Relaxed structures from a DFT study of SiMe3F adsorbed on a free monolayer of MoS2

They can include metastable forms and reference structures, such as a clean host or a free molecule. Learned potentials proposed many of the starting structures, and made any amorphous part.

A slab (C3FH9Mo16S32Si), relaxed in r2SCAN+rVV10 with the first atom held:
62
Lattice="12.6927 0 0 -6.3464 10.9922 0 0 0 24" pbc="T T F"
S 1.587 0.916 5
S 4.76 0.916 5
S 7.933 0.917 4.999
S 11.107 0.917 4.999
S 0.001 3.665 5
S 3.173 3.665 5.001
S 6.346 3.665 5
S 9.52 3.665 4.999
S -1.587 6.413 5
S 1.587 6.413 5.001
S 4.76 6.413 5.001
S 7.934 6.413 5
S -3.173 9.161 5.001
S -0.001 9.161 5
S 3.173 9.161 5
S 6.347 9.161 5
Mo 0 1.832 6.555
Mo 3.174 1.832 6.555
Mo 6.347 1.832 6.555
Mo 9.52 1.833 6.555
Mo -1.587 4.581 6.555
Mo 1.586 4.58 6.556
Mo 4.761 4.58 6.556
Mo 7.933 4.581 6.555
Mo -3.173 7.329 6.556
Mo -0.001 7.329 6.555
Mo 3.173 7.33 6.556
Mo 6.348 7.329 6.555
Mo -4.76 10.077 6.556
Mo -1.586 10.077 6.556
Mo 1.587 10.077 6.555
Mo 4.76 10.077 6.555
S 1.587 0.917 8.111
S 4.76 0.917 8.111
S 7.933 0.917 8.11
S 11.106 0.917 8.11
S -0.002 3.663 8.11
S 3.174 3.663 8.11
S 6.349 3.663 8.11
S 9.52 3.665 8.11
S -1.586 6.412 8.112
S 1.585 6.414 8.11
S 4.762 6.414 8.11
S 7.933 6.412 8.111
S -3.173 9.161 8.112
S 0.001 9.161 8.112
S 3.174 9.163 8.11
S 6.346 9.161 8.111
H 1.581 4.578 10.524
H 4.771 4.581 10.53
H 3.184 7.338 10.528
C 1.633 4.615 11.615
C 4.707 4.605 11.62
C 3.18 7.272 11.619
H 1.611 3.587 11.982
H 4.716 3.572 11.976
H 0.734 5.121 11.972
H 5.608 5.098 11.994
H 2.296 7.804 11.979
H 4.064 7.798 11.986
Si 3.172 5.497 12.169
F 3.168 5.496 13.778

A slab (C3FH9Mo16S32Si), relaxed in r2SCAN+rVV10 with the first atom held:
62
Lattice="12.6927 0 0 -6.3464 10.9922 0 0 0 24" pbc="T T F"
S 1.587 0.916 5
S 4.761 0.916 5
S 7.934 0.917 5.001
S 11.106 0.917 5
S 0 3.665 5
S 3.174 3.665 4.999
S 6.348 3.665 5
S 9.52 3.664 5.001
S -1.587 6.413 5
S 1.587 6.413 5
S 4.76 6.413 4.999
S 7.934 6.413 5
S -3.172 9.161 5.002
S 0.001 9.162 5
S 3.174 9.162 5
S 6.347 9.162 5
Mo 0 1.833 6.555
Mo 3.174 1.833 6.554
Mo 6.348 1.833 6.555
Mo 9.52 1.833 6.557
Mo -1.586 4.58 6.556
Mo 1.587 4.581 6.555
Mo 4.761 4.581 6.555
Mo 7.934 4.58 6.555
Mo -3.173 7.328 6.556
Mo 0.001 7.329 6.554
Mo 3.174 7.329 6.555
Mo 6.347 7.329 6.554
Mo -4.76 10.078 6.556
Mo -1.585 10.078 6.556
Mo 1.588 10.077 6.556
Mo 4.76 10.077 6.555
S 1.588 0.92 8.11
S 4.76 0.919 8.11
S 7.933 0.917 8.112
S 11.107 0.917 8.112
S 0.001 3.665 8.111
S 3.174 3.665 8.11
S 6.347 3.665 8.111
S 9.52 3.665 8.112
S -1.584 6.412 8.111
S 1.587 6.413 8.11
S 4.76 6.413 8.11
S 7.931 6.412 8.111
S -3.173 9.161 8.109
S 0.002 9.16 8.111
S 3.174 9.161 8.111
S 6.345 9.16 8.111
H -3.196 7.34 10.547
H -4.78 10.118 10.534
H -1.583 10.092 10.543
C -3.209 7.413 11.637
C -4.721 10.09 11.625
C -1.646 10.061 11.634
H 1.621 0.13 11.983
H 4.724 0.099 11.996
H -2.337 6.875 12.016
H 8.589 6.896 11.993
H -0.753 9.552 12.003
H 7.067 9.601 11.994
Si -3.194 9.19 12.181
F -3.198 9.195 13.79

A slab (C3FH9Mo16S32Si), relaxed in r2SCAN+rVV10 with the first atom held:
62
Lattice="12.6927 0 0 -6.3464 10.9922 0 0 0 24" pbc="T T F"
S 1.587 0.916 5
S 4.76 0.915 5.002
S 7.932 0.915 5.001
S 11.106 0.915 4.998
S -0.001 3.664 5
S 3.173 3.663 5.001
S 6.346 3.663 5.001
S 9.52 3.664 5.001
S -1.587 6.411 5.001
S 1.586 6.412 4.999
S 4.759 6.411 4.999
S 7.933 6.411 4.999
S -3.173 9.16 5.001
S -0.001 9.16 5.001
S 3.172 9.16 4.999
S 6.347 9.16 4.998
Mo 0 1.83 6.554
Mo 3.173 1.832 6.557
Mo 6.346 1.832 6.557
Mo 9.52 1.83 6.555
Mo -1.587 4.58 6.557
Mo 1.587 4.58 6.555
Mo 4.76 4.58 6.556
Mo 7.932 4.58 6.555
Mo -3.174 7.328 6.556
Mo 0.001 7.328 6.556
Mo 3.173 7.328 6.554
Mo 6.346 7.328 6.554
Mo -4.76 10.076 6.555
Mo -1.587 10.075 6.557
Mo 1.586 10.075 6.556
Mo 4.76 10.075 6.553
S 1.585 0.915 8.112
S 4.759 0.915 8.113
S 7.934 0.915 8.112
S 11.106 0.912 8.108
S 0.002 3.662 8.109
S 3.173 3.664 8.112
S 6.346 3.664 8.112
S 9.517 3.662 8.109
S -1.587 6.414 8.111
S 1.589 6.413 8.11
S 4.76 6.413 8.11
S 7.93 6.413 8.11
S -3.175 9.159 8.112
S 0.001 9.159 8.113
S 3.174 9.159 8.11
S 6.345 9.159 8.11
H 11.12 2.705 10.556
H -0.001 5.481 10.564
H 9.511 5.459 10.562
C -1.569 2.767 11.647
C -0.057 5.443 11.655
C 9.562 5.414 11.652
H -0.679 2.246 12.006
H 10.247 2.228 12.012
H 0.848 4.949 12.016
H 8.666 4.898 12.005
H -3.162 6.44 12.027
H -0.05 6.472 12.022
Si -1.586 4.54 12.203
F -1.587 4.537 13.812
